Relaxed crystal structures

NiPd9Sn2 (P-3m1), relaxed in r2SCAN:
{"group": "P-3m1", "cell": {"a": 5.588, "c": 6.854}, "sites": [["Ni", "1a", 0, 0, 0], ["Sn", "2d", "1/3", "2/3", 0.3307], ["Pd", "3e", 0.5, 0, 0], ["Pd", "6i", 0.8346, 0.1654, 0.3302]]}

Ni3Pd4Zn (P4/mmm), relaxed in r2SCAN:
{"group": "P4/mmm", "cell": {"a": 2.76, "c": 13.831}, "sites": [["Zn", "1a", 0, 0, 0], ["Ni", "1b", 0, 0, 0.5], ["Ni", "2g", 0, 0, 0.253], ["Pd", "2h", 0.5, 0.5, 0.1273], ["Pd", "2h", 0.5, 0.5, 0.3759]]}

Ni2Pd6Ag (I4/mmm), relaxed in r2SCAN:
{"group": "I4/mmm", "cell": {"a": 2.764, "c": 33.661}, "sites": [["Ag", "2a", 0, 0, 0], ["Pd", "4e", 0, 0, 0.4384], ["Pd", "4e", 0, 0, 0.1206], ["Ni", "4e", 0, 0, 0.3299], ["Pd", "4e", 0, 0, 0.2199]]}

Ni4Pd4Ag (I4/mmm), relaxed in r2SCAN:
{"group": "I4/mmm", "cell": {"a": 2.728, "c": 32.19}, "sites": [["Ag", "2a", 0, 0, 0], ["Pd", "4e", 0, 0, 0.434], ["Ni", "4e", 0, 0, 0.1201], ["Ni", "4e", 0, 0, 0.3357], ["Pd", "4e", 0, 0, 0.2182]]}

Ni3Pd5Ag (I4mm), relaxed in r2SCAN:
{"group": "I4mm", "cell": {"a": 2.755, "c": 32.843}, "sites": [["Ag", "2a", 0, 0, 0], ["Pd", "2a", 0, 0, 0.564], ["Ni", "2a", 0, 0, 0.1152], ["Pd", "2a", 0, 0, 0.668], ["Ni", "2a", 0, 0, 0.2205], ["Pd", "2a", 0, 0, 0.7716], ["Pd", "2a", 0, 0, 0.3334], ["Ni", "2a", 0, 0, 0.8847], ["Pd", "2a", 0, 0, 0.436]]}

Ni4Pd4Cu (I4/mmm), relaxed in r2SCAN:
{"group": "I4/mmm", "cell": {"a": 2.694, "c": 31.499}, "sites": [["Cu", "2a", 0, 0, 0], ["Pd", "4e", 0, 0, 0.4423], ["Ni", "4e", 0, 0, 0.1145], ["Ni", "4e", 0, 0, 0.3391], ["Pd", "4e", 0, 0, 0.2171]]}

Ni4Pd4Cu (I4/mmm), relaxed in PBEsol:
{"group": "I4/mmm", "cell": {"a": 2.661, "c": 31.633}, "sites": [["Cu", "2a", 0, 0, 0], ["Pd", "4e", 0, 0, 0.4423], ["Ni", "4e", 0, 0, 0.1142], ["Ni", "4e", 0, 0, 0.3387], ["Pd", "4e", 0, 0, 0.2176]]}

Ni4Pd4Cu (I4/mmm), relaxed in r2SCAN:
{"group": "I4/mmm", "cell": {"a": 2.671, "c": 31.984}, "sites": [["Cu", "2a", 0, 0, 0], ["Pd", "4e", 0, 0, 0.4428], ["Pd", "4e", 0, 0, 0.1224], ["Ni", "4e", 0, 0, 0.3222], ["Ni", "4e", 0, 0, 0.2253]]}

Ni4Pd4Cu (I4mm), relaxed in r2SCAN:
{"group": "I4mm", "cell": {"a": 2.69, "c": 31.598}, "sites": [["Cu", "2a", 0, 0, 0], ["Pd", "2a", 0, 0, 0.5577], ["Ni", "2a", 0, 0, 0.1136], ["Pd", "2a", 0, 0, 0.6689], ["Pd", "2a", 0, 0, 0.2345], ["Ni", "2a", 0, 0, 0.7908], ["Ni", "2a", 0, 0, 0.3384], ["Ni", "2a", 0, 0, 0.8858], ["Pd", "2a", 0, 0, 0.4424]]}
